Relaxed crystal structures

ScTa2WC4 (P4/mmm), relaxed in r2SCAN:
{"group": "P4/mmm", "cell": {"a": 4.446, "c": 4.469}, "sites": [["Sc", "1a", 0, 0, 0], ["W", "1c", 0.5, 0.5, 0], ["Ta", "2e", 0, 0.5, 0.5], ["C", "1d", 0.5, 0.5, 0.5], ["C", "1b", 0, 0, 0.5], ["C", "2f", 0, 0.5, 0]]}

Hf2Ta2C3N (P4/mmm), relaxed in r2SCAN:
{"group": "P4/mmm", "cell": {"a": 4.513, "c": 4.532}, "sites": [["N", "1a", 0, 0, 0], ["C", "1c", 0.5, 0.5, 0], ["Hf", "2f", 0, 0.5, 0], ["Ta", "1b", 0, 0, 0.5], ["Ta", "1d", 0.5, 0.5, 0.5], ["C", "2e", 0, 0.5, 0.5]]}

Ta7WGe16 (P222), relaxed in r2SCAN:
{"group": "P222", "cell": {"a": 8.906, "b": 4.94, "c": 8.817}, "sites": [["W", "1a", 0, 0, 0], ["Ta", "1e", 0.5, 0.5, 0], ["Ta", "1f", 0.5, 0, 0.5], ["Ta", "1g", 0, 0.5, 0.5], ["Ta", "4u", 0.2499, 0.252, 0.2498], ["Ge", "2i", 0.3464, 0, 0], ["Ge", "2j", 0.1531, 0, 0.5], ["Ge", "2k", 0.1547, 0.5, 0], ["Ge", "2l", 0.3453, 0.5, 0.5], ["Ge", "4u", 0.5961, 0.2495, 0.2501], ["Ge", "4u", 0.9043, 0.2474, 0.2483]]}

Ta4Nb3WSi16 (P222), relaxed in r2SCAN:
{"group": "P222", "cell": {"a": 8.493, "b": 4.747, "c": 8.612}, "sites": [["W", "1a", 0, 0, 0], ["Nb", "1e", 0.5, 0.5, 0], ["Nb", "1f", 0.5, 0, 0.5], ["Nb", "1g", 0, 0.5, 0.5], ["Ta", "4u", 0.2493, 0.2515, 0.2493], ["Si", "2i", 0.3495, 0, 0], ["Si", "2j", 0.1499, 0, 0.5], ["Si", "2k", 0.1518, 0.5, 0], ["Si", "2l", 0.3486, 0.5, 0.5], ["Si", "4u", 0.5992, 0.2494, 0.2499], ["Si", "4u", 0.9015, 0.2478, 0.2482]]}

Ta7WSi16 (P3121), relaxed in PBEsol:
{"group": "P3_121", "cell": {"a": 9.491, "c": 13.079}, "sites": [["W", "3a", 0.2496, 0, "1/3"], ["Ta", "3a", 0.7502, 0, "1/3"], ["Ta", "6c", 0.25, 0.4999, 0.3335], ["Ta", "3b", 0.2483, 0, "5/6"], ["Ta", "3b", 0.7497, 0, "5/6"], ["Ta", "6c", 0.2521, 0.502, 0.8342], ["Si", "6c", 0.0803, 0.1588, 0.3337], ["Si", "6c", 0.5782, 0.159, 0.3326], ["Si", "6c", 0.0803, 0.6605, 0.3337], ["Si", "6c", 0.58, 0.6594, 0.3334], ["Si", "6c", 0.0785, 0.1594, 0.8323], ["Si", "6c", 0.58, 0.1593, 0.8328], ["Si", "6c", 0.0792, 0.6588, 0.8336], ["Si", "6c", 0.5813, 0.6602, 0.8346]]}

MgScTa2N4 (P-3m1), relaxed in r2SCAN:
{"group": "P-3m1", "cell": {"a": 3.04, "c": 10.553}, "sites": [["Sc", "1a", 0, 0, 0], ["Mg", "1b", 0, 0, 0.5], ["Ta", "2d", "1/3", "2/3", 0.7479], ["N", "2d", "1/3", "2/3", 0.1254], ["N", "2d", "1/3", "2/3", 0.373]]}

Ta4V3WSi16 (P222), relaxed in r2SCAN:
{"group": "P222", "cell": {"a": 8.314, "b": 4.649, "c": 8.532}, "sites": [["W", "1a", 0, 0, 0], ["V", "1e", 0.5, 0.5, 0], ["V", "1f", 0.5, 0, 0.5], ["V", "1g", 0, 0.5, 0.5], ["Ta", "4u", 0.2509, 0.2489, 0.2502], ["Si", "2i", 0.3507, 0, 0], ["Si", "2j", 0.1505, 0, 0.5], ["Si", "2k", 0.1555, 0.5, 0], ["Si", "2l", 0.3495, 0.5, 0.5], ["Si", "4u", 0.5908, 0.2506, 0.2503], ["Si", "4u", 0.9049, 0.2543, 0.253]]}

Ta7MoSi16 (P222), relaxed in r2SCAN:
{"group": "P222", "cell": {"a": 8.486, "b": 4.742, "c": 8.608}, "sites": [["Mo", "1a", 0, 0, 0], ["Ta", "1e", 0.5, 0.5, 0], ["Ta", "1f", 0.5, 0, 0.5], ["Ta", "1g", 0, 0.5, 0.5], ["Ta", "4u", 0.2497, 0.2528, 0.2501], ["Si", "2i", 0.3497, 0, 0], ["Si", "2j", 0.1493, 0, 0.5], ["Si", "2k", 0.1518, 0.5, 0], ["Si", "2l", 0.3494, 0.5, 0.5], ["Si", "4u", 0.6004, 0.2491, 0.2497], ["Si", "4u", 0.9022, 0.2462, 0.248]]}

Ta7WSi16 (F222), relaxed in r2SCAN:
{"group": "F222", "cell": {"a": 8.287, "b": 4.749, "c": 34.851}, "sites": [["Ta", "4a", 0, 0, 0], ["Ta", "8h", 0.25, 0.25, 0.0621], ["Ta", "8g", 0, 0, 0.6252], ["Ta", "8g", 0, 0, 0.1876], ["W", "4c", 0.25, 0.25, 0.25], ["Si", "8e", 0.3455, 0, 0], ["Si", "16k", 0.5942, 0.2533, 0.0629], ["Si", "16k", 0.8293, 0.012, 0.1253], ["Si", "16k", 0.3278, -0.0098, 0.1879], ["Si", "8j", 0.5902, 0.25, 0.25]]}

Ta7WSi16 (I4/mmm), relaxed in r2SCAN:
{"group": "I4/mmm", "cell": {"a": 6.521, "c": 16.212}, "sites": [["W", "2a", 0, 0, 0], ["Ta", "2b", 0, 0, 0.5], ["Ta", "4c", 0, 0.5, 0], ["Ta", "8f", 0.25, 0.25, 0.25], ["Si", "4e", 0, 0, 0.1654], ["Si", "4e", 0, 0, 0.334], ["Si", "8g", 0, 0.5, 0.1654], ["Si", "16m", 0.2476, 0.2476, 0.0833]]}
